Relaxed structures: F-43m ScNiBi(110) on R-3m Sr3P2O8(01-12)

3 cells of ScNiBi(110) on 2 of Sr3P2O8(01-12), with [1-1-2] along [01-1-1]; the film is strained by +0.0% and −4.2% in the plane and +1.6% along its normal. The learned potential PET-MAD placed the film on the substrate, for up to three pairs of terminations. DFT then relaxed up to 6 Å on each side of the interface, with the rest of the substrate held and the rest of the film rigid, and the same atoms of each slab alone.

The interface (33 Bi, 33 Ni, 80 O, 20 P, 33 Sc and 30 Sr atoms), relaxed in r2SCAN+rVV10:
229
Lattice="0 7.2728 0 -10.7265 0 0 0 0 60.48" pbc="T T F"
O -8.045 3.683 7.497
O -2.681 3.683 7.497
Sr -5.365 3.048 7.984
Sr -0.002 3.048 7.984
O -8.037 6.2 8.105
O -2.674 6.2 8.105
P -8.043 4.766 8.588
P -2.68 4.766 8.588
O -9.35 1.553 9.431
O -6.74 1.552 9.432
O -3.987 1.553 9.431
O -1.377 1.552 9.432
O -9.318 4.544 9.501
O -6.769 4.541 9.504
O -3.955 4.544 9.501
O -1.406 4.541 9.504
Sr -10.725 6.704 9.606
Sr -5.361 6.704 9.606
P -8.045 1.377 10.239
P -2.682 1.377 10.239
O -8.045 7.269 10.921
O -2.681 7.269 10.921
Sr -10.725 2.969 11.279
Sr -5.362 2.969 11.279
O -8.047 2.47 11.356
O -2.683 2.47 11.356
O -5.364 5.542 11.819
O -0.001 5.542 11.819
Sr -8.044 5.032 11.89
Sr -2.681 5.032 11.89
O -5.363 0.746 12.246
O 0 0.746 12.246
P -5.363 6.643 12.911
P 0 6.643 12.911
O -9.469 3.477 13.599
O -6.621 3.477 13.599
O -4.105 3.477 13.599
O -1.258 3.477 13.599
Sr -8.045 1.34 13.696
Sr -2.682 1.34 13.696
O -9.469 6.476 13.793
O -6.621 6.476 13.793
O -4.105 6.476 13.793
O -1.258 6.476 13.793
P -5.363 3.31 14.48
P 0 3.31 14.48
O -5.363 1.927 15.131
O 0 1.927 15.131
Sr -8.045 4.933 15.427
Sr -2.682 4.933 15.427
O -5.363 4.404 15.57
O 0 4.404 15.57
O -8.045 0.253 16.024
O -2.682 0.253 16.024
Sr -5.363 6.997 16.167
Sr 0 6.997 16.167
O -8.045 2.731 16.463
O -2.682 2.731 16.463
P -8.045 1.348 17.114
P -2.682 1.348 17.114
O -9.303 5.454 17.801
O -6.787 5.454 17.801
O -3.939 5.454 17.801
O -1.424 5.454 17.801
Sr -5.363 3.318 17.898
Sr 0 3.318 17.898
O -9.303 1.181 17.995
O -6.787 1.181 17.995
O -3.939 1.181 17.995
O -1.424 1.181 17.995
P -8.045 5.287 18.682
P -2.682 5.287 18.682
O -8.045 3.904 19.333
O -2.682 3.904 19.333
Sr -5.363 6.911 19.63
Sr 0 6.911 19.63
O -8.045 6.382 19.773
O -2.682 6.382 19.773
O -5.363 2.231 20.227
O 0 2.231 20.227
Sr -8.045 1.702 20.37
Sr -2.682 1.702 20.37
O -5.363 4.709 20.666
O 0 4.709 20.666
P -5.363 3.325 21.317
P 0 3.325 21.317
O -9.469 0.159 22.004
O -6.621 0.159 22.004
O -4.105 0.159 22.004
O -1.258 0.159 22.004
Sr -8.045 5.295 22.101
Sr -2.682 5.295 22.101
O -9.469 3.158 22.198
O -6.621 3.158 22.198
O -4.105 3.158 22.198
O -1.258 3.158 22.198
P -5.365 0.003 22.889
P -10.722 7.234 22.88
O -10.709 5.83 23.475
O -5.404 5.891 23.537
Sr -2.644 1.525 23.852
Sr -8.089 1.593 23.862
O -10.691 1.033 23.995
O -5.364 1.094 24.005
O -8.034 4.166 24.403
Sr -5.422 3.71 24.472
Sr -0.033 3.665 24.549
O -2.748 4.042 24.494
O -2.76 6.54 24.655
O -7.997 6.636 24.943
P -2.718 5.253 25.485
P -8.05 5.213 25.557
O -1.462 1.888 26.06
O -9.31 2.251 26.224
Sr -5.605 7.116 26.236
O -9.367 5.058 26.331
O -4.013 5.136 26.328
O -1.392 5.206 26.274
Sr -10.525 7.252 26.33
O -6.785 2.104 26.436
O -6.78 4.972 26.393
O -3.769 1.281 26.955
P -8.139 1.934 27.2
P -2.377 1.824 27.304
O -8.311 0.512 27.676
O -2.562 3.231 27.844
Sr -5.092 3.451 27.854
Sr -0.091 3.821 27.937
O -1.543 0.966 28.337
O -8.213 2.975 28.368
Bi -6.262 0.817 30.442
Sc -1.059 0.861 30.383
Sc -8.026 3.288 30.411
Bi -9.882 5.753 30.484
Ni -8.987 0.944 30.67
Bi -2.758 3.347 30.684
Ni -5.419 3.347 30.8
Ni -1.827 5.78 30.842
Sc -4.471 5.76 30.874
Bi -9.969 2.222 32.733
Sc -8.148 7.116 32.748
Bi -6.439 4.621 32.843
Ni -9.039 4.651 32.833
Sc -4.589 2.213 32.887
Ni -1.856 2.217 32.924
Sc -0.968 4.681 32.873
Ni -5.438 7.048 32.862
Bi -2.76 7.102 32.884
Ni -9.049 1.041 35.023
Sc -8.164 3.438 35.033
Bi -9.925 5.852 35.046
Bi -6.388 0.983 35.053
Sc -0.962 1.04 35.06
Ni -5.477 3.449 35.068
Bi -2.795 3.428 35.069
Sc -4.568 5.868 35.056
Ni -1.879 5.884 35.081
Bi -9.947 2.219 37.272
Sc -4.572 2.249 37.271
Ni -1.89 2.251 37.271
Bi -6.371 4.643 37.272
Ni -9.041 4.676 37.271
Sc -0.997 4.673 37.271
Sc -8.148 7.097 37.271
Ni -5.465 7.1 37.271
Bi -2.796 7.067 37.272
Ni -9.041 1.039 39.496
Bi -6.371 1.006 39.497
Sc -0.997 1.036 39.497
Bi -2.796 3.431 39.497
Sc -8.148 3.461 39.497
Ni -5.465 3.464 39.496
Bi -9.947 5.855 39.497
Sc -4.572 5.885 39.497
Ni -1.89 5.888 39.496
Bi -9.947 2.219 41.723
Sc -4.572 2.249 41.722
Ni -1.89 2.251 41.722
Bi -6.371 4.643 41.723
Ni -9.041 4.676 41.722
Sc -0.997 4.673 41.722
Sc -8.148 7.097 41.722
Ni -5.465 7.1 41.722
Bi -2.796 7.067 41.723
Ni -9.041 1.039 43.947
Bi -6.371 1.006 43.948
Sc -0.997 1.036 43.948
Bi -2.796 3.431 43.948
Sc -8.148 3.461 43.948
Ni -5.465 3.464 43.947
Bi -9.947 5.855 43.948
Sc -4.572 5.885 43.948
Ni -1.89 5.888 43.947
Bi -9.947 2.219 46.174
Sc -4.572 2.249 46.173
Ni -1.89 2.251 46.173
Bi -6.371 4.643 46.174
Ni -9.041 4.676 46.173
Sc -0.997 4.673 46.173
Sc -8.148 7.097 46.173
Ni -5.465 7.1 46.173
Bi -2.796 7.067 46.174
Ni -9.036 1.034 48.37
Bi -6.371 1.004 48.391
Sc -0.997 1.034 48.374
Bi -2.796 3.428 48.391
Sc -8.148 3.458 48.374
Ni -5.46 3.459 48.37
Bi -9.947 5.852 48.391
Sc -4.572 5.883 48.374
Ni -1.885 5.883 48.37
Bi -9.961 2.227 50.564
Ni -1.895 2.252 50.605
Ni -9.046 4.677 50.605
Bi -6.386 4.652 50.564
Ni -5.471 7.101 50.605
Bi -2.81 7.076 50.564
Sc -4.568 2.252 50.651
Sc -0.992 4.677 50.651
Sc -8.143 7.101 50.651
Ni -8.991 0.944 52.635
Ni -5.416 3.368 52.635
Ni -1.84 5.793 52.635
Sc -0.947 0.94 52.701
Sc -8.098 3.364 52.701
Sc -4.523 5.788 52.701
Bi -6.342 0.923 53.019
Bi -2.766 3.348 53.019
Bi -9.917 5.772 53.019

The strained slab of F-43m ScNiBi(110) alone (33 Bi, 33 Ni and 33 Sc atoms), relaxed in r2SCAN+rVV10:
99
Lattice="0 7.2728 0 -10.7265 0 0 0 0 35.84" pbc="T T F"
Bi -6.258 0.684 6.58
Bi -2.683 3.108 6.58
Bi -9.834 5.533 6.58
Ni -8.941 0.742 7.01
Sc -0.865 0.721 6.959
Sc -8.016 3.145 6.959
Ni -5.366 3.166 7.01
Sc -4.44 5.57 6.959
Ni -1.79 5.59 7.01
Ni -1.807 2.049 9.029
Sc -4.505 2.083 8.994
Ni -8.958 4.473 9.029
Sc -0.93 4.507 8.994
Sc -8.081 6.931 8.994
Ni -5.382 6.897 9.029
Bi -9.9 2.056 9.069
Bi -6.325 4.48 9.069
Bi -2.749 6.904 9.069
Bi -6.305 0.824 11.241
Bi -2.729 3.248 11.241
Bi -9.88 5.672 11.241
Ni -8.979 0.859 11.265
Sc -0.928 0.852 11.265
Sc -8.079 3.276 11.265
Ni -5.403 3.283 11.265
Sc -4.504 5.7 11.265
Ni -1.828 5.708 11.265
Bi -9.883 2.044 13.471
Sc -4.509 2.074 13.47
Ni -1.826 2.077 13.47
Ni -8.977 4.501 13.47
Bi -6.308 4.468 13.471
Sc -0.933 4.498 13.47
Sc -8.084 6.923 13.47
Ni -5.402 6.925 13.47
Bi -2.732 6.892 13.471
Bi -6.308 0.832 15.697
Ni -8.977 0.865 15.696
Sc -0.933 0.862 15.696
Sc -8.084 3.286 15.696
Ni -5.402 3.289 15.696
Bi -2.732 3.256 15.697
Bi -9.883 5.68 15.697
Sc -4.509 5.71 15.696
Ni -1.826 5.713 15.696
Bi -9.883 2.044 17.922
Sc -4.509 2.074 17.921
Ni -1.826 2.077 17.921
Ni -8.977 4.501 17.921
Bi -6.308 4.468 17.922
Sc -0.933 4.498 17.921
Sc -8.084 6.923 17.921
Ni -5.402 6.925 17.921
Bi -2.732 6.892 17.922
Bi -6.308 0.832 20.148
Ni -8.977 0.865 20.147
Sc -0.933 0.862 20.147
Sc -8.084 3.286 20.147
Ni -5.402 3.289 20.147
Bi -2.732 3.256 20.148
Bi -9.883 5.68 20.148
Sc -4.509 5.71 20.147
Ni -1.826 5.713 20.147
Bi -9.883 2.044 22.373
Sc -4.509 2.074 22.372
Ni -1.826 2.077 22.372
Ni -8.977 4.501 22.372
Bi -6.308 4.468 22.373
Sc -0.933 4.498 22.372
Sc -8.084 6.923 22.372
Ni -5.402 6.925 22.372
Bi -2.732 6.892 22.373
Bi -6.308 0.829 24.59
Ni -8.973 0.86 24.569
Sc -0.933 0.86 24.574
Sc -8.084 3.284 24.574
Ni -5.397 3.284 24.569
Bi -2.732 3.254 24.59
Bi -9.883 5.678 24.59
Sc -4.508 5.708 24.574
Ni -1.821 5.708 24.569
Bi -9.898 2.053 26.764
Ni -1.832 2.078 26.804
Ni -8.983 4.502 26.804
Bi -6.322 4.477 26.764
Ni -5.407 6.926 26.804
Bi -2.746 6.901 26.764
Sc -4.504 2.078 26.85
Sc -0.929 4.502 26.85
Sc -8.08 6.926 26.85
Ni -8.928 0.77 28.834
Ni -5.352 3.194 28.834
Ni -1.777 5.618 28.834
Sc -0.884 0.765 28.9
Sc -8.035 3.189 28.9
Sc -4.459 5.614 28.9
Bi -6.278 0.749 29.219
Bi -2.703 3.173 29.219
Bi -9.854 5.597 29.219
